Relaxed point defects in Hf2NaK3Te6 (C2/m)

Each is one defect in a periodic cell, named by the atoms that it adds and removes. Nearby atoms may have rearranged, and its site needn't be the most stable one. Unless it was free, the lattice is the bulk crystal's, which may come from another functional.

One Te vacancy (Hf8K12Na4Te23, charge +2), loosely relaxed in r2SCAN+rVV10:
47
Lattice="-6.2784 -6.5324 8.0155 -6.2784 6.5324 8.0155 -8.7889 -6.5324 -8.0152" pbc="T T T"
K -10.102 -6.525 -4.016
K -6.315 -4.465 -4.044
Te -8.898 -4.207 -1.653
Te -5.129 -2.347 -1.656
Te -12.704 -2.344 -1.61
Te -12.385 -6.57 -1.495
Te -12.744 -10.569 -1.37
Hf -10.891 -8.674 -0.232
Hf -11.28 -4.282 -0.023
Hf -7.524 -2.212 -0.034
Na -3.812 0.016 0.045
Na -7.492 -6.499 0.066
Hf -15.084 -2.306 0.085
Te -10.264 -6.575 1.581
Te -6.173 -4.158 1.645
Te -9.929 -2.341 1.612
Te -14.053 0.022 1.562
Te -6.47 -0.016 1.612
Te -13.714 -4.232 1.668
K -12.44 -1.992 3.913
K -8.784 -4.486 3.967
K -8.784 0 4.024
K -5.007 2.004 4.037
K -16.453 -8.525 4.117
K -12.47 -6.428 4.109
K -16.388 -4.475 4.052
K -5.026 -2.048 4.054
Te -7.493 -6.69 6.323
Te -14.954 -2.31 6.253
Te -14.872 -6.52 6.421
Te -11.366 -4.145 6.401
Te -7.625 -2.379 6.428
Te -11.115 0.023 6.428
Te -7.655 2.361 6.378
Hf -6.524 -4.647 7.801
Na -6.351 0.058 7.941
Na -17.595 -6.536 8.001
Hf -10.066 -2.144 8.031
Hf -10.058 2.206 8.023
Hf -13.724 -4.393 8.051
Te -16.251 -4.164 9.583
Te -8.964 0.015 9.627
Te -8.598 -4.137 9.663
Te -12.431 -2.366 9.68
Te -8.713 4.193 9.666
K -15.101 -2.117 11.94
K -11.31 0.052 12.044

One Hf vacancy (Hf7K12Na4Te24, charge -4), relaxed in r2SCAN+rVV10:
47
Lattice="-6.2784 -6.5324 8.0155 -6.2784 6.5324 8.0155 -8.7889 -6.5324 -8.0152" pbc="T T T"
K -10.061 -6.495 -4.095
K -6.328 -4.514 -4.052
Te -8.889 -4.137 -1.658
Te -12.343 -6.522 -1.632
Te -12.639 -2.39 -1.642
Te -5.124 -2.348 -1.635
Hf -11.469 -8.82 -0.021
Na -7.534 -6.457 -0.005
Hf -11.316 -4.389 0.049
Hf -7.531 -2.162 -0.003
Na -3.691 0.018 0.047
Te -10.148 -6.519 1.558
Te -13.702 -4.27 1.584
Te -6.172 -4.136 1.647
Te -9.936 -2.35 1.628
Te -6.477 0.027 1.592
Te -13.586 -8.759 1.735
Te -13.924 -0.145 1.674
K -16.276 -8.55 3.943
K -12.46 -6.486 4.016
K -16.207 -4.461 3.978
K -8.734 -4.516 4.045
K -12.51 -2.138 4.017
K -8.885 0.047 3.987
K -5.132 2.074 4.027
K -5.064 -2.02 4.065
Te -7.416 -6.678 6.334
Te -18.756 -4.158 6.251
Te -7.757 -2.224 6.268
Te -14.863 -6.505 6.415
Te -11.384 -4.224 6.411
Te -15.106 -2.271 6.376
Te -11.195 0.017 6.45
Te -7.637 2.261 6.416
Na -17.647 -6.52 7.963
Hf -13.809 -4.197 8.011
Hf -9.875 -2.285 8.022
Na -6.278 -0.133 8.011
Hf -10.019 2.145 7.956
Hf -6.276 4.53 8.012
Te -16.237 -4.223 9.61
Te -12.51 -2.27 9.646
Te -8.998 0.005 9.637
Te -8.703 4.144 9.651
Te -8.865 -4.147 9.771
K -15.108 -2.137 12.004
K -11.28 0.032 12.1

One interstitial Te atom (Hf8K12Na4Te25, charge -2), loosely relaxed in r2SCAN+rVV10:
49
Lattice="-6.2784 -6.5324 8.0155 -6.2784 6.5324 8.0155 -8.7889 -6.5324 -8.0152" pbc="T T T"
K -10.256 -6.531 -3.849
K -6.594 -4.393 -3.647
Te -12.665 -10.616 -1.887
Te -12.819 -2.515 -1.733
Te -9.055 -4.133 -1.587
Te -5.159 -2.288 -1.602
Te -12.441 -6.634 -1.497
Hf -11.447 -4.448 0.008
Hf -7.589 -2.168 0.03
Hf -14.712 -10.929 0.225
Hf -11.259 -8.994 0.214
Te -6.425 -0.005 1.543
Te -10.229 -6.526 1.598
Te -13.792 -4.175 1.637
Te -6.252 -4.218 1.577
Te -10.02 -2.358 1.6
Te -2.565 -2.428 1.622
Te -13.87 -8.554 1.658
Te -14.481 -0.343 1.76
K -5.116 -1.977 3.916
K -8.887 -0.027 3.913
K -5.052 1.939 3.934
K -16.401 -8.519 3.999
K -12.546 -6.461 3.988
K -16.305 -4.465 3.986
K -8.704 -4.407 3.982
K -12.557 -2.017 3.996
K -8.852 -8.213 4.256
Te -7.762 2.343 6.241
Te -11.241 -4.19 6.288
Te -14.812 -6.46 6.409
Te -15.153 -2.348 6.386
Te -7.489 -2.341 6.398
Te -11.135 -0.038 6.399
Te -7.261 -6.439 6.473
Na -17.538 -6.89 7.487
Hf -13.611 -4.216 7.947
Hf -9.871 -2.23 7.942
Na -6.368 0.135 7.918
Hf -6.446 4.28 7.935
Na -9.977 -6.504 8.038
Na -13.829 -0.042 8.026
Hf -10.063 2.174 7.97
Te -18.29 -4.926 9.399
Te -12.185 -2.284 9.603
Te -8.944 0.056 9.561
Te -8.601 -4.194 9.652
Te -15.448 -3.779 9.897
K -11.291 0.029 11.984

One interstitial K atom (Hf8K13Na4Te24, charge +1), relaxed in r2SCAN+rVV10:
49
Lattice="-6.2784 -6.5324 8.0155 -6.2784 6.5324 8.0155 -8.7889 -6.5324 -8.0152" pbc="T T T"
K -10.171 -6.51 -3.856
K -6.237 -4.515 -3.913
Te -12.705 -10.625 -1.596
Te -8.87 -4.211 -1.562
Te -12.703 -2.392 -1.597
Te -5.13 -2.351 -1.555
Te -12.435 -6.505 -1.458
Na -3.819 0.023 0.039
Hf -15.114 -10.835 0.114
Hf -11.255 -8.657 0.077
Na -7.504 -6.507 0.09
Hf -11.247 -4.354 0.074
Hf -15.113 -2.179 0.116
Hf -7.545 -2.186 0.057
Na -15.096 -6.51 0.211
K -11.326 0.031 0.356
Te -6.508 0.025 1.62
Te -13.649 -8.894 1.715
Te -10.186 -6.508 1.682
Te -13.644 -4.128 1.71
Te -6.205 -4.121 1.704
Te -2.476 -2.275 1.706
Te -9.856 -2.46 1.778
Te -14.197 0.027 1.783
K -16.105 -8.795 3.947
K -16.103 -4.222 3.942
K -12.517 -6.509 4.07
K -12.523 -1.972 4.107
K -5.077 -1.972 4.075
K -8.777 0.024 4.11
K -5.077 2.025 4.076
K -8.8 -4.478 4.192
Na -17.719 -6.512 5.232
Te -14.881 -6.504 6.413
Te -7.359 -6.504 6.546
Te -11.405 -4.135 6.463
Te -15.156 -2.275 6.456
Te -7.645 -2.285 6.526
Te -7.644 2.331 6.525
Te -11.085 0.026 6.561
Hf -13.818 -4.292 8.074
Hf -10.054 -2.175 8.139
Hf -10.053 2.223 8.136
Te -8.754 -4.21 9.724
Te -12.481 -2.358 9.725
Te -16.128 -4.013 9.801
Te -9.013 0.023 9.87
K -11.705 0.03 11.899
K -15.076 -1.993 12.215

One interstitial Hf atom (Hf9K12Na4Te24, charge +4), loosely relaxed in r2SCAN+rVV10:
49
Lattice="-6.2784 -6.5324 8.0155 -6.2784 6.5324 8.0155 -8.7889 -6.5324 -8.0152" pbc="T T T"
K -10.046 -6.52 -3.965
K -6.4 -4.486 -3.612
Te -12.764 -2.425 -1.672
Te -12.662 -10.707 -1.616
Te -12.451 -6.488 -1.604
Te -8.967 -4.16 -1.589
Te -5.078 -2.312 -1.565
Na -11.049 -0.443 -0.285
Hf -11.049 -8.316 -0.148
Hf -11.331 -4.249 0.029
Hf -7.503 -2.21 0.002
Na -3.776 -0.022 0.088
Te -10.137 -6.458 1.622
Te -14.018 -0.039 1.577
Te -6.503 0.015 1.596
Te -13.754 -8.797 1.652
Te -13.721 -4.196 1.673
Te -6.175 -4.191 1.666
Te -9.922 -2.396 1.681
K -5.006 -2.001 3.948
K -12.425 -6.502 4.04
K -16.262 -4.521 3.996
K -8.67 -4.493 4.023
K -12.476 -2.044 4.019
K -8.851 -0.038 3.979
K -5.129 2.007 3.986
K -16.383 -8.533 4.088
Te -15.079 -2.345 6.336
Te -7.702 2.267 6.34
Te -14.752 -6.524 6.369
Te -11.239 -4.178 6.363
Te -7.627 -2.272 6.38
Te -7.394 -6.599 6.451
Te -11.074 -0.008 6.47
Hf -13.552 -4.387 7.873
Hf -6.725 -4.334 7.921
Hf -6.394 4.087 7.95
Na -13.765 0.03 7.998
Na -6.338 0.085 8.034
Hf -10.081 -2.108 8.098
Hf -10.094 2.21 8.092
Hf -18.74 -4.467 9.016
Te -16.149 -4.153 9.595
Te -12.493 -2.37 9.625
Te -8.964 0.007 9.656
Te -8.65 4.182 9.689
Te -8.753 -4.175 9.762
K -11.363 -0.064 11.992
K -15.107 -2.034 12.055

One interstitial Hf atom (Hf9K12Na4Te24, charge +3, atomic moments summing to 0.7 μB), loosely relaxed in r2SCAN+rVV10:
49
Lattice="-6.2784 -6.5324 8.0155 -6.2784 6.5324 8.0155 -8.7889 -6.5324 -8.0152" pbc="T T T"
K -10.02 -6.509 -3.977
K -6.401 -4.495 -3.622
Te -12.668 -10.697 -1.67
Te -12.756 -2.419 -1.664
Te -12.424 -6.499 -1.604
Te -8.954 -4.147 -1.593
Te -5.084 -2.315 -1.571
Na -11.072 -0.42 -0.265
Hf -11.049 -8.479 -0.185
Na -7.498 -6.499 0.003
Hf -11.326 -4.32 0.019
Hf -7.514 -2.197 0.017
Na -3.789 -0.025 0.078
Hf -12.443 -10.903 0.995
Te -10.166 -6.5 1.592
Te -13.968 -0.019 1.55
Te -6.491 0.022 1.594
Te -13.879 -8.806 1.73
Te -13.72 -4.183 1.67
Te -6.173 -4.184 1.672
Te -9.92 -2.396 1.67
K -12.448 -6.505 4.021
K -16.264 -4.51 4.006
K -8.698 -4.51 4.002
K -12.449 -2.031 3.997
K -5.01 -1.985 3.96
K -8.833 -0.053 3.985
K -5.111 2.002 4.004
K -16.43 -8.543 4.098
Te -15.016 -2.331 6.303
Te -7.695 2.277 6.349
Te -14.767 -6.517 6.378
Te -11.257 -4.171 6.359
Te -7.646 -2.28 6.377
Te -7.413 -6.589 6.457
Te -11.074 -0.005 6.473
Hf -13.574 -4.362 7.879
Hf -6.69 -4.321 7.931
Hf -6.374 4.124 7.948
Na -6.309 0.073 8.024
Hf -10.083 -2.115 8.103
Hf -10.086 2.219 8.093
Te -16.111 -4.175 9.645
Te -8.773 -4.201 9.742
Te -12.48 -2.364 9.653
Te -8.963 0.009 9.655
Te -8.652 4.185 9.69
K -11.358 -0.049 12.015
K -15.107 -2.021 12.055

Te in place of one K atom (Hf8K11Na4Te25, charge +1), relaxed in r2SCAN+rVV10:
48
Lattice="-6.2784 -6.5324 8.0155 -6.2784 6.5324 8.0155 -8.7889 -6.5324 -8.0152" pbc="T T T"
K -10.044 -6.61 -4.011
K -6.345 -4.45 -4.017
Te -9.159 -3.936 -1.868
Te -12.405 -6.531 -1.644
Te -5.144 -2.347 -1.646
Te -12.817 -2.334 -1.527
Hf -14.823 -10.859 -0.052
Hf -11.226 -8.706 -0.097
Hf -11.541 -4.323 0.042
Hf -7.5 -2.062 0.045
Na -11.275 -0.02 0.015
Na -3.797 -0.092 0.063
Te -10.17 -6.467 1.44
Te -13.548 -8.873 1.522
Te -6.274 -4.235 1.505
Te -9.951 -2.396 1.585
Te -13.96 -0.003 1.636
Te -6.449 0.024 1.628
Te -13.803 -4.226 1.724
Te -2.493 -2.387 1.737
Te -16.319 -8.811 4.006
K -12.563 -6.609 3.963
K -16.322 -4.663 4.003
K -8.786 -4.51 4.004
K -12.453 -2.106 4.007
K -5.126 -2.106 3.999
K -8.788 -0.011 4.002
K -4.952 2.085 4.009
Te -18.837 -4.225 6.283
Te -15.088 -2.388 6.271
Te -14.863 -6.521 6.425
Te -7.625 -2.398 6.426
Te -11.125 0.023 6.377
Te -7.661 2.379 6.39
Te -11.301 -4.233 6.5
Te -7.405 -6.47 6.565
Na -13.779 -0.092 7.937
Hf -13.825 -4.291 8.005
Hf -10.076 -2.06 7.966
Na -6.299 -0.028 7.996
Hf -10.028 2.242 8.016
Hf -6.352 4.356 8.107
Te -16.192 -4.15 9.635
Te -8.991 0.012 9.598
Te -12.433 -2.347 9.65
Te -8.415 -3.934 9.881
K -15.066 -1.977 12.02
K -11.292 -0.075 12.059

Te in place of one K atom (Hf8K11Na4Te25, charge +3), loosely relaxed in r2SCAN+rVV10:
48
Lattice="-6.2784 -6.5324 8.0155 -6.2784 6.5324 8.0155 -8.7889 -6.5324 -8.0152" pbc="T T T"
K -6.192 -4.525 -4.088
K -9.983 -6.602 -4.004
Te -8.865 -4.035 -1.886
Te -12.321 -2.356 -1.93
Te -12.339 -6.577 -1.635
Te -5.109 -2.348 -1.648
Hf -11.262 -8.75 -0.061
Hf -11.193 -4.418 -0.072
Hf -14.904 -10.781 0.019
Na -15.066 -6.532 0.005
Hf -7.484 -2.104 0.032
Na -11.224 -0.023 -0.009
Na -3.859 -0.034 0.061
Te -13.646 -3.979 1.319
Te -10.145 -6.526 1.492
Te -6.252 -4.241 1.546
Te -13.967 -0.028 1.519
Te -9.889 -2.404 1.573
Te -6.492 0.021 1.588
Te -13.657 -8.824 1.661
Te -2.624 -2.368 1.827
K -12.518 -6.457 3.926
K -16.258 -4.617 3.974
K -8.815 -4.482 4.027
K -12.49 -2.1 3.97
K -8.789 -0.012 4.014
K -5.083 1.979 4.03
Te -16.49 -8.712 4.15
K -5.208 -2.078 4.078
Te -15.147 -2.394 6.311
Te -14.83 -6.583 6.359
Te -18.907 -4.216 6.355
Te -11.355 -4.218 6.474
Te -7.663 -2.368 6.456
Te -11.076 -0.011 6.452
Te -7.664 2.41 6.456
Te -7.469 -6.442 6.561
Na -13.764 -0.108 7.946
Hf -13.828 -4.263 8.034
Hf -10.074 -2.176 8.041
Hf -10.138 2.223 7.973
Hf -6.727 4.458 8.233
Te -16.215 -4.197 9.629
Te -12.474 -2.356 9.679
Te -8.976 -0.098 9.714
Te -8.554 -4.003 9.926
K -15.072 -2.02 12.03
K -11.421 0.002 12.056

Te in place of one K atom (Hf8K11Na4Te25, charge -1), loosely relaxed in r2SCAN+rVV10:
48
Lattice="-6.2784 -6.5324 8.0155 -6.2784 6.5324 8.0155 -8.7889 -6.5324 -8.0152" pbc="T T T"
K -10.044 -6.755 -4.011
K -6.613 -4.347 -3.991
Te -10.074 -3.457 -4.044
Te -12.31 -6.449 -1.568
Te -5.15 -2.321 -1.62
Te -12.675 -2.315 -1.456
Te -8.925 -4.076 -1.369
Hf -11.286 -8.682 -0.047
Na -7.567 -6.561 0.019
Hf -15.074 -2.15 0.022
Na -3.733 -0.038 -0.029
Hf -7.459 -2.095 0.142
Na -11.308 0.027 0.09
Hf -11.372 -4.27 0.17
Te -13.683 -8.848 1.448
Te -10.261 -6.543 1.643
Te -14.056 0.082 1.562
Te -13.779 -4.182 1.723
Te -6.143 -4.211 1.665
Te -6.375 0.097 1.676
Te -9.934 -2.292 1.781
K -12.727 -6.656 3.986
K -16.319 -4.746 3.998
K -8.785 -4.536 4.002
K -12.561 -1.99 3.984
K -5.014 -1.994 4.015
K -8.789 0.117 3.999
K -4.717 2.177 3.987
Te -7.64 -2.291 6.224
Te -18.859 -4.182 6.275
Te -11.431 -4.206 6.339
Te -15.137 -2.393 6.334
Te -11.206 0.107 6.318
Te -7.311 -6.541 6.357
Te -7.608 2.391 6.355
Te -14.897 -6.559 6.537
Hf -6.191 -4.27 7.843
Hf -10.13 -2.074 7.845
Na -6.271 0.023 7.914
Hf -13.836 -4.343 8.014
Hf -10.017 2.198 8.006
Te -8.67 -4.077 9.351
Te -8.962 -0.027 9.475
Te -12.424 -2.325 9.618
Te -16.246 -4.139 9.662
Te -8.714 4.139 9.679
K -15.066 -2.033 12.017
K -11.116 -0.142 12.036

Te in place of one K atom (Hf8K11Na4Te25, charge -3), loosely relaxed in r2SCAN+rVV10:
48
Lattice="-6.2784 -6.5324 8.0155 -6.2784 6.5324 8.0155 -8.7889 -6.5324 -8.0152" pbc="T T T"
Te -10.883 -6.897 -3.997
K -6.461 -4.607 -4.023
Te -5.186 -2.375 -1.733
Te -12.578 -10.686 -1.598
Te -12.565 -2.397 -1.65
Te -8.862 -4.274 -1.546
Te -12.209 -6.55 -1.362
Na -15.04 -6.563 -0.008
Hf -7.625 -2.241 0.009
Na -11.384 -0.019 0.044
Hf -11.205 -4.346 0.098
Hf -11.225 -8.732 0.165
Te -14.134 -0.04 1.521
Te -13.751 -4.202 1.625
Te -6.122 -4.186 1.614
Te -6.411 -0.049 1.566
Te -13.732 -8.887 1.657
Te -9.966 -2.305 1.745
Te -10.124 -6.532 1.76
K -16.31 -8.717 4
K -12.619 -6.513 4.009
K -8.754 -4.461 4.028
K -16.377 -4.09 3.983
K -4.96 -2.034 3.991
K -12.812 -1.949 4.022
K -8.731 -0.045 3.991
K -4.742 1.858 3.955
Te -7.536 2.225 6.23
Te -7.302 -6.535 6.299
Te -11.457 -4.136 6.315
Te -7.574 -2.319 6.308
Te -11.115 -0.008 6.322
Te -14.969 -6.527 6.42
Te -15.106 -2.329 6.601
Na -10.067 -6.477 7.863
Hf -10.021 -2.162 7.939
Hf -10 2.209 7.886
Hf -6.262 4.233 7.887
Hf -6.244 -4.365 7.971
Hf -13.837 -4.381 8.081
Na -13.702 -0.035 8.128
Te -8.688 4.21 9.314
Te -8.665 -4.112 9.456
Te -8.935 0.037 9.565
Te -12.363 -2.414 9.708
Te -16.231 -4.272 9.779
K -15.023 -2.093 12.042
K -11.188 -0.005 12.02

Te in place of one K atom (Hf8K11Na4Te25, charge +2, atomic moments summing to 0.6 μB), relaxed in r2SCAN+rVV10:
48
Lattice="-6.2784 -6.5324 8.0155 -6.2784 6.5324 8.0155 -8.7889 -6.5324 -8.0152" pbc="T T T"
K -6.264 -4.442 -4.087
K -9.969 -6.514 -3.991
Te -12.222 -2.454 -1.938
Te -5.117 -2.308 -1.654
Te -12.313 -6.563 -1.616
Te -8.754 -4.213 -1.621
Hf -11.261 -8.753 -0.054
Hf -14.915 -10.772 -0.018
Hf -11.135 -4.446 0.005
Na -11.254 -0.04 -0.02
Na -3.842 -0.021 0.044
Hf -7.465 -2.138 0.058
Te -13.664 -4.008 1.365
Te -13.976 -0.006 1.522
Te -13.701 -8.805 1.622
Te -10.177 -6.577 1.584
Te -6.191 -4.207 1.617
Te -9.904 -2.385 1.616
Te -6.454 0.016 1.627
Te -2.595 -2.351 1.818
K -12.593 -6.45 3.949
K -16.26 -4.69 3.953
K -8.796 -4.497 4.031
K -12.528 -2.085 3.96
K -8.796 0.008 4.014
K -5.086 1.973 4.031
Te -16.53 -8.857 4.069
K -5.159 -2.05 4.096
Te -18.903 -4.215 6.342
Te -15.156 -2.422 6.315
Te -11.184 0.05 6.346
Te -14.857 -6.606 6.411
Te -7.674 -2.351 6.428
Te -7.635 2.451 6.413
Te -7.424 -6.455 6.534
Te -11.358 -4.183 6.461
Hf -13.839 -4.342 8.019
Hf -10.141 -2.045 7.964
Na -13.782 -0.108 8.018
Na -6.277 0.035 7.975
Hf -10.13 2.196 7.957
Hf -6.694 4.437 8.235
Te -9.019 0.041 9.548
Te -16.226 -4.198 9.639
Te -12.47 -2.369 9.663
Te -8.616 -3.936 9.848
K -15.07 -2.019 12.034
K -11.315 -0.064 12.05

Te in place of one Na atom (Hf8K12Na3Te25, charge +1), loosely relaxed in r2SCAN+rVV10:
48
Lattice="-6.2784 -6.5324 8.0155 -6.2784 6.5324 8.0155 -8.7889 -6.5324 -8.0152" pbc="T T T"
K -10.135 -6.533 -3.986
K -6.306 -4.401 -3.985
Te -12.683 -10.716 -1.657
Te -8.863 -4.192 -1.604
Te -12.602 -2.306 -1.605
Te -5.063 -2.344 -1.641
Te -12.454 -6.422 -1.469
Hf -11.281 -8.765 -0.018
Na -7.535 -6.532 0.001
Hf -7.492 -2.179 0.016
Na -3.755 -0.012 -0.004
Hf -11.199 -4.181 0.116
Hf -14.921 -2.082 0.159
Te -13.844 -8.836 1.486
Te -10.243 -6.571 1.569
Te -6.45 0.035 1.584
Te -6.128 -4.192 1.672
Te -9.837 -2.285 1.72
Te -14.004 0.147 1.656
Te -13.507 -3.912 1.786
K -12.628 -6.566 3.93
K -8.84 -4.689 3.917
K -16.339 -8.629 4.017
K -16.297 -4.536 3.965
K -5.008 2.096 3.996
K -5.053 -1.996 4.051
K -12.508 -1.848 4.095
K -8.719 0.032 4.088
Te -7.843 -2.629 6.226
Te -11.512 -4.247 6.298
Te -15.218 -2.34 6.344
Te -7.34 -6.678 6.358
Te -14.899 -6.569 6.432
Te -11.106 0.036 6.446
Te -7.508 2.313 6.522
Hf -6.426 -4.447 7.857
Hf -10.147 -2.349 7.899
Na -17.593 -6.52 8.017
Hf -13.855 -4.355 7.999
Te -6.276 0.005 7.999
Hf -10.068 2.228 8.035
Te -8.887 -0.109 9.476
Te -8.745 -4.226 9.619
Te -12.484 -2.342 9.619
Te -16.287 -4.19 9.656
Te -8.666 4.184 9.67
K -15.044 -2.128 11.997
K -11.208 -0.001 11.997

Te in place of one Na atom (Hf8K12Na3Te25, charge +3), loosely relaxed in r2SCAN+rVV10:
48
Lattice="-6.2784 -6.5324 8.0155 -6.2784 6.5324 8.0155 -8.7889 -6.5324 -8.0152" pbc="T T T"
K -10.139 -6.532 -4.051
K -6.301 -4.494 -4.01
Te -8.877 -4.219 -1.662
Te -5.117 -2.354 -1.655
Te -12.662 -10.679 -1.602
Te -12.661 -2.383 -1.6
Te -12.451 -6.529 -1.535
Hf -11.167 -8.763 0.002
Na -7.536 -6.533 -0.005
Hf -11.165 -4.299 0.002
Hf -7.536 -2.176 0
Na -3.755 -0.002 0.022
Te -13.744 -8.771 1.608
Te -10.209 -6.534 1.591
Te -13.743 -4.294 1.605
Te -14.009 -0.001 1.609
Te -6.472 0.001 1.582
Te -6.189 -4.217 1.658
Te -9.953 -2.35 1.653
K -12.514 -6.532 4.048
K -16.349 -4.491 4.05
K -8.767 -4.494 4.009
K -12.579 -2.04 4.006
K -4.998 -2.041 3.963
K -8.832 -0.001 3.966
K -4.997 2.044 3.961
K -16.35 -8.576 4.05
Te -14.877 -6.532 6.431
Te -7.337 -6.533 6.407
Te -11.393 -4.181 6.362
Te -15.158 -2.317 6.352
Te -7.604 -2.239 6.41
Te -11.14 0.002 6.423
Te -7.601 2.237 6.404
Na -17.59 -6.529 7.993
Hf -13.815 -4.356 8.013
Hf -6.276 -4.384 8.014
Hf -10.184 -2.234 8.012
Te -6.283 -0.002 8.013
Hf -10.18 2.232 8.01
Hf -6.28 4.38 8.016
Te -8.898 -0.003 9.549
Te -8.685 -4.147 9.612
Te -8.685 4.147 9.616
Te -16.23 -4.179 9.67
Te -12.47 -2.312 9.674
K -15.046 -2.038 12.025
K -11.209 0.001 12.065

Te in place of one Na atom (Hf8K12Na3Te25, charge -1), loosely relaxed in r2SCAN+rVV10:
48
Lattice="-6.2784 -6.5324 8.0155 -6.2784 6.5324 8.0155 -8.7889 -6.5324 -8.0152" pbc="T T T"
K -10.003 -6.504 -4.078
K -6.285 -4.656 -3.848
Te -12.61 -10.683 -1.654
Te -8.892 -4.127 -1.662
Te -12.646 -2.325 -1.653
Te -12.19 -6.489 -1.626
Te -5.132 -2.322 -1.636
Hf -11.15 -8.729 -0.095
Na -7.535 -6.451 0
Hf -11.322 -4.318 -0.003
Hf -15.067 -2.163 0.003
Hf -7.537 -2.198 -0.001
Te -10.189 -6.53 1.545
Te -13.718 -4.2 1.597
Te -9.937 -2.324 1.635
Te -6.435 -0.003 1.61
Te -14 0.072 1.55
Te -6.18 -4.123 1.66
Te -2.424 -2.322 1.651
Te -13.245 -8.994 1.915
K -8.781 -4.668 3.836
K -16.232 -8.514 3.888
K -12.503 -2.035 3.938
K -12.512 -6.424 4.036
K -16.316 -4.48 3.971
K -8.836 0.106 3.983
K -5.029 2.045 4.047
K -5.121 -1.983 4.134
Te -8.123 -2.48 6.089
Te -15.064 -2.332 6.335
Te -14.915 -6.529 6.408
Te -11.436 -4.193 6.401
Te -7.628 2.333 6.425
Te -7.348 -6.462 6.467
Te -11.159 0.012 6.472
Na -17.603 -6.521 8.008
Na -10.026 -6.518 8.019
Hf -13.81 -4.395 8.016
Hf -6.282 -4.091 8.011
Te -6.288 -1.371 7.996
Hf -10.025 2.219 8.02
Hf -10.193 -2.185 8.117
Te -16.191 -4.198 9.631
Te -8.738 -4.147 9.671
Te -12.56 -2.333 9.699
Te -9.155 0.05 9.653
K -15.122 -2.039 12.096
K -11.349 0.025 12.095

Te in place of one Na atom (Hf8K12Na3Te25, charge +2, atomic moments summing to 0.6 μB), loosely relaxed in r2SCAN+rVV10:
48
Lattice="-6.2784 -6.5324 8.0155 -6.2784 6.5324 8.0155 -8.7889 -6.5324 -8.0152" pbc="T T T"
K -10.135 -6.528 -4.022
K -6.306 -4.448 -3.993
Te -12.672 -10.697 -1.63
Te -8.875 -4.206 -1.626
Te -12.632 -2.341 -1.6
Te -5.092 -2.346 -1.646
Te -12.458 -6.485 -1.51
Hf -11.222 -8.766 -0.007
Na -7.535 -6.532 -0.001
Hf -7.514 -2.178 0.012
Na -3.754 -0.009 0.013
Hf -11.189 -4.244 0.065
Hf -14.987 -2.116 0.092
Te -13.79 -8.81 1.548
Te -10.225 -6.549 1.585
Te -6.462 0.021 1.582
Te -13.998 0.076 1.635
Te -6.163 -4.21 1.663
Te -13.636 -4.106 1.694
Te -9.901 -2.32 1.689
K -16.343 -8.608 4.035
K -12.563 -6.559 3.998
K -8.798 -4.583 3.974
K -16.331 -4.509 4.024
K -12.549 -1.951 4.04
K -5.016 -2.024 3.99
K -8.785 0.026 4.016
K -5.004 2.076 3.977
Te -11.447 -4.213 6.326
Te -7.712 -2.427 6.319
Te -15.184 -2.322 6.349
Te -14.886 -6.553 6.432
Te -7.35 -6.608 6.379
Te -11.123 0.017 6.429
Te -7.557 2.278 6.463
Hf -6.361 -4.416 7.921
Hf -10.158 -2.288 7.949
Na -17.593 -6.524 8.002
Hf -13.833 -4.354 8.002
Te -6.278 0 8.012
Hf -10.125 2.233 8.021
Te -8.888 -0.048 9.521
Te -8.714 -4.192 9.612
Te -12.472 -2.325 9.64
Te -8.675 4.165 9.644
Te -16.256 -4.186 9.661
K -15.042 -2.084 12.007
K -11.212 -0.004 12.035

Te in place of one Hf atom (Hf7K12Na4Te25, charge -2), relaxed in r2SCAN+rVV10:
48
Lattice="-6.2784 -6.5324 8.0155 -6.2784 6.5324 8.0155 -8.7889 -6.5324 -8.0152" pbc="T T T"
K -10.069 -6.527 -4.052
K -6.325 -4.551 -4.065
Te -8.875 -4.159 -1.665
Te -12.614 -2.389 -1.673
Te -12.611 -10.58 -1.574
Te -12.329 -6.501 -1.565
Te -5.129 -2.388 -1.64
Na -7.502 -6.487 -0.052
Hf -11.289 -4.339 0.038
Hf -7.512 -2.211 -0.009
Na -3.72 -0.03 -0.034
Na -15.001 -6.648 0.124
Hf -11.299 -8.611 0.176
Te -14.067 -0.076 1.493
Te -10.034 -6.418 1.614
Te -13.691 -4.205 1.613
Te -6.179 -4.178 1.646
Te -9.924 -2.336 1.644
Te -6.435 0.009 1.565
Te -13.342 -8.54 1.962
K -16.235 -8.583 3.922
K -8.849 -0.006 3.926
K -16.281 -4.509 3.998
K -12.576 -2.033 3.969
K -5.039 -2.001 4.028
K -5.111 2.045 4.05
K -12.344 -6.342 4.13
K -8.686 -4.493 4.116
Te -7.519 -7.016 6.159
Te -14.866 -6.54 6.398
Te -11.405 -4.139 6.395
Te -15.172 -2.326 6.389
Te -7.764 -2.164 6.372
Te -11.167 0.003 6.404
Te -7.662 2.1 6.414
Hf -6.34 4.319 7.867
Na -17.64 -6.546 7.951
Hf -13.832 -4.306 7.986
Te -6.375 -4.237 7.955
Hf -10.02 2.17 7.999
Hf -10.093 -2.162 8.061
Te -16.239 -4.284 9.589
Te -8.703 4.126 9.646
Te -8.87 -4.172 9.668
Te -12.525 -2.323 9.661
Te -9.037 -0.005 9.67
K -15.219 -2.296 11.934
K -11.289 0.051 12.13
